Relaxed surfaces of NiCd (P4/mmm)

Miller indices refer to the conventional cell with roughly a = 3.0 Å, c = 3.4 Å. A slab's termination, or an adsorbate's site, needn't be the most stable one. Unless it was free, the lattice is the bulk crystal's, which may come from another functional.

A (101) slab (4 Cd and 4 Ni atoms), relaxed in r2SCAN with the first 4 atoms held:
8
Lattice="2.9338 0 0 0 4.4936 0 0 0 21.0467" pbc="T T F"
Cd 1.467 0.331 9.412
Ni 0 2.578 9.412
Ni 0 0.663 11.634
Cd 1.467 2.91 11.634
Cd 1.467 1.996 7.012
Ni 0 4.188 7.362
Ni 0 3.547 13.685
Cd 1.467 1.244 14.035

A (101) slab (4 Cd and 4 Ni atoms), relaxed in r2SCAN with the first 4 atoms held:
8
Lattice="2.9338 0 0 0 4.4936 0 0 0 21.0467" pbc="T T F"
Cd 1.467 1.996 5.762
Ni 0 4.188 6.112
Cd 1.467 0.331 8.162
Ni 0 2.578 8.162
Cd 1.467 2.74 10.327
Ni 0 0.499 10.487
Ni 0 3.348 12.406
Cd 1.467 1.064 12.794

A (101) slab with H added as an adsorbate (16 Cd, 1 H and 16 Ni atoms), relaxed in r2SCAN with the first 16 atoms held:
33
Lattice="5.8676 4.4936 0 -5.8676 4.4936 0 0 0 21.0467" pbc="T T F"
Cd -1.467 1.996 5.762
Cd 1.467 1.996 5.762
Cd -1.467 6.49 5.762
Cd 1.467 6.49 5.762
Ni -2.934 4.188 6.112
Ni 0 4.188 6.112
Ni 2.934 4.188 6.112
Ni 0 8.681 6.112
Ni -2.934 2.578 8.162
Ni 0 2.578 8.162
Ni 2.934 2.578 8.162
Cd -4.401 4.825 8.162
Cd -1.467 4.825 8.162
Cd 1.467 4.825 8.162
Cd 4.401 4.825 8.162
Ni 0 7.072 8.162
Cd -1.439 2.749 10.339
Cd 1.467 2.738 10.307
Cd -1.495 7.243 10.339
Cd 1.467 7.242 10.324
Ni -0.002 0.498 10.478
Ni -2.932 4.991 10.478
Ni 0.006 5.011 10.482
Ni 2.928 5.011 10.482
Ni -2.891 3.296 12.4
Ni -0.043 7.79 12.4
Ni 0.098 3.303 12.464
Ni 2.836 3.303 12.464
Cd -4.401 5.426 12.783
Cd -1.462 5.508 12.785
Cd 4.396 5.508 12.785
Cd 1.467 5.596 12.804
H 1.467 3.147 13.352

A (101) slab with H added as an adsorbate (16 Cd, 1 H and 16 Ni atoms), relaxed in r2SCAN with the first 16 atoms held:
33
Lattice="5.8676 4.4936 0 -5.8676 4.4936 0 0 0 21.0467" pbc="T T F"
Cd -1.467 1.996 5.762
Cd 1.467 1.996 5.762
Cd -1.467 6.49 5.762
Cd 1.467 6.49 5.762
Ni -2.934 4.188 6.112
Ni 0 4.188 6.112
Ni 2.934 4.188 6.112
Ni 0 8.681 6.112
Ni -2.934 2.578 8.162
Ni 0 2.578 8.162
Ni 2.934 2.578 8.162
Cd -4.401 4.825 8.162
Cd -1.467 4.825 8.162
Cd 1.467 4.825 8.162
Cd 4.401 4.825 8.162
Ni 0 7.072 8.162
Cd -1.466 2.746 10.338
Cd 1.466 2.746 10.338
Cd -1.463 7.218 10.31
Cd 1.463 7.218 10.31
Ni 0 0.489 10.486
Ni -2.952 4.996 10.492
Ni 0 4.969 10.5
Ni 2.952 4.996 10.492
Ni -3.008 3.34 12.398
Ni 3.008 3.34 12.398
Ni 0 7.809 12.393
Ni 0 3.286 12.47
Cd -1.462 5.513 12.785
Cd 1.462 5.513 12.785
Cd -4.388 5.55 12.802
Cd 4.388 5.55 12.802
H 0 2.504 13.774

A (101) slab with CO added as an adsorbate (1 C, 16 Cd, 16 Ni and 1 O atoms), relaxed in r2SCAN with the first 16 atoms held:
34
Lattice="5.8676 4.4936 0 -5.8676 4.4936 0 0 0 21.0467" pbc="T T F"
Cd -1.467 1.996 5.762
Cd 1.467 1.996 5.762
Cd -1.467 6.49 5.762
Cd 1.467 6.49 5.762
Ni -2.934 4.188 6.112
Ni 0 4.188 6.112
Ni 2.934 4.188 6.112
Ni 0 8.681 6.112
Ni -2.934 2.578 8.162
Ni 0 2.578 8.162
Ni 2.934 2.578 8.162
Cd -4.401 4.825 8.162
Cd -1.467 4.825 8.162
Cd 1.467 4.825 8.162
Cd 4.401 4.825 8.162
Ni 0 7.072 8.162
Cd -1.467 7.265 10.306
Cd 1.466 7.265 10.306
Cd -1.45 2.783 10.35
Cd 1.45 2.783 10.35
Ni 0 0.54 10.48
Ni -2.928 5.033 10.474
Ni 0 5.014 10.506
Ni 2.928 5.033 10.474
Ni -2.966 3.357 12.392
Ni 2.965 3.357 12.392
Ni 0 7.841 12.39
Ni -0.001 3.365 12.603
Cd -4.384 5.528 12.758
Cd 4.383 5.527 12.758
Cd -1.479 5.596 12.772
Cd 1.477 5.595 12.772
C -0.003 3.217 14.33
O -0.003 3.174 15.481

A (101) slab with CO added as an adsorbate (1 C, 16 Cd, 16 Ni and 1 O atoms), relaxed in r2SCAN with the first 16 atoms held:
34
Lattice="5.8676 4.4936 0 -5.8676 4.4936 0 0 0 21.0467" pbc="T T F"
Cd -1.467 1.996 5.762
Cd 1.467 1.996 5.762
Cd -1.467 6.49 5.762
Cd 1.467 6.49 5.762
Ni -2.934 4.188 6.112
Ni 0 4.188 6.112
Ni 2.934 4.188 6.112
Ni 0 8.681 6.112
Ni -2.934 2.578 8.162
Ni 0 2.578 8.162
Ni 2.934 2.578 8.162
Cd -4.401 4.825 8.162
Cd -1.467 4.825 8.162
Cd 1.467 4.825 8.162
Cd 4.401 4.825 8.162
Ni 0 7.072 8.162
Cd -1.467 2.74 10.313
Cd 1.412 2.751 10.338
Cd 1.522 7.245 10.338
Cd -1.467 7.259 10.322
Ni 0.021 0.495 10.466
Ni -2.918 5.02 10.495
Ni -0.016 5.02 10.495
Ni 2.913 4.989 10.466
Ni 2.819 3.255 12.391
Ni 0.115 7.749 12.391
Ni -2.742 3.264 12.569
Ni -0.192 3.264 12.569
Cd 4.401 5.284 12.729
Cd -4.395 5.475 12.791
Cd 1.461 5.475 12.791
Cd -1.467 5.667 12.777
C -1.467 3.191 13.938
O -1.467 3.193 15.116

A (101) slab (16 Cd and 16 Ni atoms), relaxed in r2SCAN with the first 16 atoms held:
32
Lattice="5.8676 4.4936 0 -5.8676 4.4936 0 0 0 21.0467" pbc="T T F"
Cd -1.467 1.996 5.762
Cd 1.467 1.996 5.762
Cd -1.467 6.49 5.762
Cd 1.467 6.49 5.762
Ni -2.934 4.188 6.112
Ni 0 4.188 6.112
Ni 2.934 4.188 6.112
Ni 0 8.681 6.112
Ni -2.934 2.578 8.162
Ni 0 2.578 8.162
Ni 2.934 2.578 8.162
Cd -4.401 4.825 8.162
Cd -1.467 4.825 8.162
Cd 1.467 4.825 8.162
Cd 4.401 4.825 8.162
Ni 0 7.072 8.162
Cd -1.467 2.746 10.326
Cd 1.467 2.746 10.325
Cd -1.467 7.24 10.325
Cd 1.467 7.24 10.325
Ni 0 0.508 10.485
Ni -2.935 5.001 10.486
Ni 0.001 5.001 10.486
Ni 2.934 5.001 10.485
Ni -2.935 3.348 12.404
Ni 0.001 3.348 12.404
Ni 2.935 3.348 12.404
Ni -0.001 7.842 12.404
Cd -4.401 5.56 12.795
Cd -1.467 5.559 12.794
Cd 1.467 5.56 12.795
Cd 4.401 5.56 12.796
